Relaxed structures from a DFT study of cyclo[C(CH)CHCHCHCH] adsorbed on Rh(211)

They can include metastable forms and reference structures, such as a clean host or a free molecule. Learned potentials proposed many of the starting structures, and made any amorphous part.

A slab (C6H5Rh72), relaxed in rev-vdW-DF2 with the first 36 atoms held:
83
Lattice="10.4379 0 0 -2.0876 10.227 0 0 0 25" pbc="T T F"
Rh 9.394 0.852 6
Rh 7.307 2.557 6
Rh 5.219 4.261 6
Rh 3.131 5.966 6
Rh 1.044 7.67 6
Rh -1.044 9.375 6
Rh 3.479 0 6.778
Rh 1.392 1.704 6.778
Rh -0.696 3.409 6.778
Rh 7.654 5.114 6.778
Rh 5.567 6.818 6.778
Rh 3.479 8.523 6.778
Rh 5.915 0.852 7.556
Rh 3.827 2.557 7.556
Rh 1.74 4.261 7.556
Rh -0.348 5.966 7.556
Rh 8.002 7.67 7.556
Rh 5.915 9.375 7.556
Rh 0 0 8.334
Rh 8.35 1.704 8.334
Rh 6.263 3.409 8.334
Rh 4.175 5.114 8.334
Rh 2.088 6.818 8.334
Rh 0 8.523 8.334
Rh 2.436 0.852 9.112
Rh 0.348 2.557 9.112
Rh 8.698 4.261 9.112
Rh 6.611 5.966 9.112
Rh 4.523 7.67 9.112
Rh 2.436 9.375 9.112
Rh 6.959 0 9.89
Rh 4.871 1.704 9.89
Rh 2.783 3.409 9.89
Rh 0.696 5.114 9.89
Rh -1.392 6.818 9.89
Rh 6.959 8.523 9.89
Rh 7.291 2.546 10.647
Rh 5.206 4.249 10.65
Rh 3.129 5.962 10.645
Rh 1.035 7.658 10.646
Rh 9.386 0.834 10.658
Rh -1.056 9.36 10.665
Rh 1.375 1.692 11.396
Rh 9.73 3.381 11.409
Rh 7.635 5.091 11.404
Rh 5.551 6.795 11.398
Rh 3.466 8.5 11.404
Rh 1.374 10.211 11.417
Rh 5.931 0.833 12.193
Rh 3.828 2.546 12.182
Rh 1.743 4.258 12.166
Rh -0.349 5.966 12.172
Rh 7.991 7.682 12.205
Rh 5.918 9.357 12.189
Rh 8.326 1.725 12.971
Rh 6.259 3.408 13.035
Rh 4.172 5.11 13.029
Rh 2.079 6.809 13.038
Rh 0.012 8.502 13.021
Rh 8.35 10.222 13.099
Rh 2.464 0.84 13.731
Rh 8.692 4.249 13.698
Rh 6.599 5.952 13.696
Rh 4.489 7.635 13.688
Rh 2.442 9.362 13.702
Rh 0.335 2.577 13.808
Rh 4.858 1.679 14.412
Rh 2.79 3.41 14.415
Rh 0.662 5.076 14.416
Rh 9.028 6.747 14.406
Rh 6.918 8.42 14.524
Rh 4.894 10.225 14.477
C 0.386 0.933 14.963
H 1.381 0.683 15.466
C 9.742 0.271 15.648
C 8.379 0.793 15.898
H 8.209 1.866 16.003
C 7.748 9.193 16.299
C 5.54 9.973 16.545
H -1.754 8.713 16.587
C 6.421 8.816 16.693
H 4.65 10.12 17.158
H 6.173 7.931 17.276

A slab (C6H5Rh72), relaxed in rev-vdW-DF2 with the first 36 atoms held:
83
Lattice="10.4379 0 0 -2.0876 10.227 0 0 0 25" pbc="T T F"
Rh 9.394 0.852 6
Rh 7.307 2.557 6
Rh 5.219 4.261 6
Rh 3.131 5.966 6
Rh 1.044 7.67 6
Rh -1.044 9.375 6
Rh 3.479 0 6.778
Rh 1.392 1.704 6.778
Rh -0.696 3.409 6.778
Rh 7.654 5.114 6.778
Rh 5.567 6.818 6.778
Rh 3.479 8.523 6.778
Rh 5.915 0.852 7.556
Rh 3.827 2.557 7.556
Rh 1.74 4.261 7.556
Rh -0.348 5.966 7.556
Rh 8.002 7.67 7.556
Rh 5.915 9.375 7.556
Rh 0 0 8.334
Rh 8.35 1.704 8.334
Rh 6.263 3.409 8.334
Rh 4.175 5.114 8.334
Rh 2.088 6.818 8.334
Rh 0 8.523 8.334
Rh 2.436 0.852 9.112
Rh 0.348 2.557 9.112
Rh 8.698 4.261 9.112
Rh 6.611 5.966 9.112
Rh 4.523 7.67 9.112
Rh 2.436 9.375 9.112
Rh 6.959 0 9.89
Rh 4.871 1.704 9.89
Rh 2.783 3.409 9.89
Rh 0.696 5.114 9.89
Rh -1.392 6.818 9.89
Rh 6.959 8.523 9.89
Rh 5.213 4.25 10.65
Rh 3.124 5.961 10.647
Rh 1.029 7.661 10.648
Rh 9.382 0.837 10.683
Rh 7.298 2.538 10.674
Rh -1.056 9.368 10.667
Rh 1.377 1.685 11.397
Rh 9.71 3.37 11.407
Rh 7.639 5.092 11.395
Rh 5.547 6.797 11.393
Rh 3.454 8.503 11.404
Rh 1.37 10.206 11.398
Rh 5.924 0.851 12.188
Rh 3.819 2.541 12.173
Rh 1.751 4.27 12.16
Rh -0.351 5.967 12.167
Rh 7.988 7.683 12.185
Rh 5.912 9.368 12.181
Rh 6.271 3.405 13.038
Rh 4.179 5.106 13.03
Rh 2.073 6.822 13.023
Rh -0.008 8.521 13.02
Rh 8.313 10.225 13.137
Rh 8.353 1.699 13.266
Rh 0.433 2.65 13.729
Rh 8.694 4.282 13.691
Rh 6.588 5.942 13.694
Rh 4.475 7.616 13.685
Rh 2.368 9.371 13.7
Rh 2.403 0.842 13.824
Rh 4.847 1.675 14.412
Rh 2.838 3.451 14.418
Rh 0.678 5.148 14.42
Rh 9.017 6.771 14.402
Rh 4.749 10.091 14.433
Rh 6.904 8.403 14.475
C 1.001 1.357 15.209
C 10.183 0.599 15.273
C 8.892 1.374 15.361
H 8.975 2.413 15.716
C 7.878 9.542 15.972
C 7.918 0.515 16.074
H 1.453 1.691 16.161
H -1.731 8.982 16.411
C 6.509 9.494 16.416
H 7.179 0.962 16.749
H 6.123 8.792 17.155

A slab (C6H5Rh72), relaxed in rev-vdW-DF2 with the first 36 atoms held:
83
Lattice="10.4379 0 0 -2.0876 10.227 0 0 0 25" pbc="T T F"
Rh 9.394 0.852 6
Rh 7.307 2.557 6
Rh 5.219 4.261 6
Rh 3.131 5.966 6
Rh 1.044 7.67 6
Rh -1.044 9.375 6
Rh 3.479 0 6.778
Rh 1.392 1.704 6.778
Rh -0.696 3.409 6.778
Rh 7.654 5.114 6.778
Rh 5.567 6.818 6.778
Rh 3.479 8.523 6.778
Rh 5.915 0.852 7.556
Rh 3.827 2.557 7.556
Rh 1.74 4.261 7.556
Rh -0.348 5.966 7.556
Rh 8.002 7.67 7.556
Rh 5.915 9.375 7.556
Rh 0 0 8.334
Rh 8.35 1.704 8.334
Rh 6.263 3.409 8.334
Rh 4.175 5.114 8.334
Rh 2.088 6.818 8.334
Rh 0 8.523 8.334
Rh 2.436 0.852 9.112
Rh 0.348 2.557 9.112
Rh 8.698 4.261 9.112
Rh 6.611 5.966 9.112
Rh 4.523 7.67 9.112
Rh 2.436 9.375 9.112
Rh 6.959 0 9.89
Rh 4.871 1.704 9.89
Rh 2.783 3.409 9.89
Rh 0.696 5.114 9.89
Rh -1.392 6.818 9.89
Rh 6.959 8.523 9.89
Rh 9.385 0.849 10.655
Rh 7.294 2.547 10.656
Rh 5.208 4.255 10.658
Rh 3.123 5.956 10.655
Rh 1.037 7.656 10.655
Rh -1.052 9.367 10.655
Rh 1.375 1.695 11.391
Rh 9.714 3.395 11.399
Rh 7.627 5.101 11.414
Rh 5.545 6.802 11.439
Rh 3.479 8.485 11.433
Rh 1.376 10.2 11.396
Rh 5.924 0.845 12.178
Rh 3.823 2.558 12.175
Rh 1.724 4.269 12.181
Rh -0.358 5.969 12.172
Rh 7.994 7.668 12.184
Rh 5.921 9.368 12.192
Rh 0.007 0.006 13.017
Rh 8.353 1.704 13.04
Rh 6.263 3.412 13.039
Rh 4.154 5.093 13.006
Rh 2.063 6.818 13.033
Rh -0.012 8.523 13.028
Rh 2.423 0.851 13.694
Rh 0.335 2.55 13.697
Rh 8.691 4.261 13.696
Rh 2.404 9.38 13.687
Rh 6.593 5.947 13.756
Rh 4.449 7.641 13.896
Rh 6.893 0.029 14.417
Rh 4.824 1.68 14.41
Rh 2.732 3.359 14.413
Rh 0.652 5.08 14.419
Rh -1.36 6.792 14.509
Rh 6.941 8.568 14.505
H 3.839 5.701 15.842
C 6.062 6.096 15.81
C 4.635 6.445 15.776
C 8.165 7.628 16.038
C 4.465 7.828 16.106
H 6.388 5.123 16.196
C 6.769 7.337 16.236
C 5.785 8.395 16.405
H 3.531 8.262 16.463
H 8.692 8.344 16.685
H 5.942 9.3 16.995

A slab (C6H5Rh72), relaxed in rev-vdW-DF2 with the first 36 atoms held:
83
Lattice="10.4379 0 0 -2.0876 10.227 0 0 0 25" pbc="T T F"
Rh 9.394 0.852 6
Rh 7.307 2.557 6
Rh 5.219 4.261 6
Rh 3.131 5.966 6
Rh 1.044 7.67 6
Rh -1.044 9.375 6
Rh 3.479 0 6.778
Rh 1.392 1.704 6.778
Rh -0.696 3.409 6.778
Rh 7.654 5.114 6.778
Rh 5.567 6.818 6.778
Rh 3.479 8.523 6.778
Rh 5.915 0.852 7.556
Rh 3.827 2.557 7.556
Rh 1.74 4.261 7.556
Rh -0.348 5.966 7.556
Rh 8.002 7.67 7.556
Rh 5.915 9.375 7.556
Rh 0 0 8.334
Rh 8.35 1.704 8.334
Rh 6.263 3.409 8.334
Rh 4.175 5.114 8.334
Rh 2.088 6.818 8.334
Rh 0 8.523 8.334
Rh 2.436 0.852 9.112
Rh 0.348 2.557 9.112
Rh 8.698 4.261 9.112
Rh 6.611 5.966 9.112
Rh 4.523 7.67 9.112
Rh 2.436 9.375 9.112
Rh 6.959 0 9.89
Rh 4.871 1.704 9.89
Rh 2.783 3.409 9.89
Rh 0.696 5.114 9.89
Rh -1.392 6.818 9.89
Rh 6.959 8.523 9.89
Rh -1.055 9.364 10.649
Rh 9.385 0.848 10.65
Rh 7.303 2.548 10.658
Rh 5.209 4.244 10.656
Rh 3.111 5.958 10.675
Rh 1.039 7.655 10.665
Rh 1.377 1.681 11.393
Rh 9.731 3.396 11.389
Rh 7.64 5.095 11.391
Rh 5.535 6.793 11.396
Rh 3.46 8.498 11.414
Rh 1.383 10.196 11.399
Rh 5.923 0.86 12.179
Rh 3.843 2.537 12.2
Rh 1.741 4.263 12.193
Rh -0.326 5.97 12.19
Rh 7.996 7.669 12.173
Rh 5.892 9.387 12.194
Rh 8.343 1.71 13.033
Rh 6.266 3.397 13.043
Rh 4.183 5.075 13.011
Rh -0.025 8.523 13.004
Rh 8.324 10.221 13.031
Rh 2.091 6.834 13.292
Rh 2.372 0.865 13.668
Rh 0.318 2.538 13.69
Rh 8.681 4.246 13.69
Rh 6.617 5.94 13.694
Rh 4.56 7.601 13.745
Rh 2.384 9.422 13.73
Rh 2.717 3.369 14.417
Rh 9.016 6.763 14.413
Rh 6.963 8.453 14.409
Rh 4.797 1.673 14.498
Rh 0.619 5.022 14.455
Rh 4.869 10.181 14.459
C 3.056 7.214 15.093
H 3.236 6.335 15.734
C 2.946 8.549 15.708
C 1.809 9.439 15.81
H 0.774 9.1 15.885
C 4.129 9.296 16.23
C 4.368 0.528 16.293
C 5.79 0.408 16.543
H 4.957 8.778 16.721
H 3.726 1.186 16.884
H 6.362 1.113 17.143

A slab (C6H5Rh72), relaxed in rev-vdW-DF2 with the first 36 atoms held:
83
Lattice="10.4379 0 0 -2.0876 10.227 0 0 0 25" pbc="T T F"
Rh 9.394 0.852 6
Rh 7.307 2.557 6
Rh 5.219 4.261 6
Rh 3.131 5.966 6
Rh 1.044 7.67 6
Rh -1.044 9.375 6
Rh 3.479 0 6.778
Rh 1.392 1.704 6.778
Rh -0.696 3.409 6.778
Rh 7.654 5.114 6.778
Rh 5.567 6.818 6.778
Rh 3.479 8.523 6.778
Rh 5.915 0.852 7.556
Rh 3.827 2.557 7.556
Rh 1.74 4.261 7.556
Rh -0.348 5.966 7.556
Rh 8.002 7.67 7.556
Rh 5.915 9.375 7.556
Rh 0 0 8.334
Rh 8.35 1.704 8.334
Rh 6.263 3.409 8.334
Rh 4.175 5.114 8.334
Rh 2.088 6.818 8.334
Rh 0 8.523 8.334
Rh 2.436 0.852 9.112
Rh 0.348 2.557 9.112
Rh 8.698 4.261 9.112
Rh 6.611 5.966 9.112
Rh 4.523 7.67 9.112
Rh 2.436 9.375 9.112
Rh 6.959 0 9.89
Rh 4.871 1.704 9.89
Rh 2.783 3.409 9.89
Rh 0.696 5.114 9.89
Rh -1.392 6.818 9.89
Rh 6.959 8.523 9.89
Rh 9.382 0.841 10.643
Rh 1.04 7.657 10.646
Rh -1.045 9.37 10.64
Rh 7.285 2.546 10.677
Rh 5.205 4.246 10.684
Rh 3.124 5.947 10.673
Rh 1.375 1.678 11.397
Rh 9.714 3.396 11.409
Rh 7.636 5.107 11.378
Rh 5.544 6.778 11.416
Rh 3.464 8.499 11.394
Rh 1.375 10.203 11.392
Rh 5.891 0.864 12.204
Rh 3.832 2.554 12.184
Rh 1.755 4.25 12.187
Rh -0.344 5.959 12.167
Rh 8.018 7.682 12.153
Rh 5.911 9.37 12.167
Rh 8.357 1.675 13.019
Rh 2.1 6.813 13.033
Rh 0.005 8.508 13.023
Rh 8.342 10.212 13.021
Rh 6.25 3.41 13.157
Rh 4.158 5.106 13.256
Rh 2.394 0.779 13.679
Rh 0.304 2.512 13.689
Rh 8.749 4.237 13.735
Rh 6.678 6.047 13.745
Rh 4.515 7.688 13.698
Rh 2.418 9.34 13.695
Rh 2.628 3.256 14.433
Rh 0.673 5.084 14.399
Rh -1.347 6.851 14.413
Rh 6.939 8.528 14.418
Rh 4.845 10.175 14.407
Rh 4.795 1.575 14.489
C 6.971 4.462 14.937
C 5.739 3.929 15.411
C 4.507 4.755 15.426
H 7.894 4.161 15.547
H 4.628 5.814 15.701
C 5.486 2.679 16.135
C 3.495 3.966 16.156
C 4.094 2.687 16.506
H 6.273 2.111 16.637
H 2.731 4.441 16.779
H 3.637 1.977 17.193
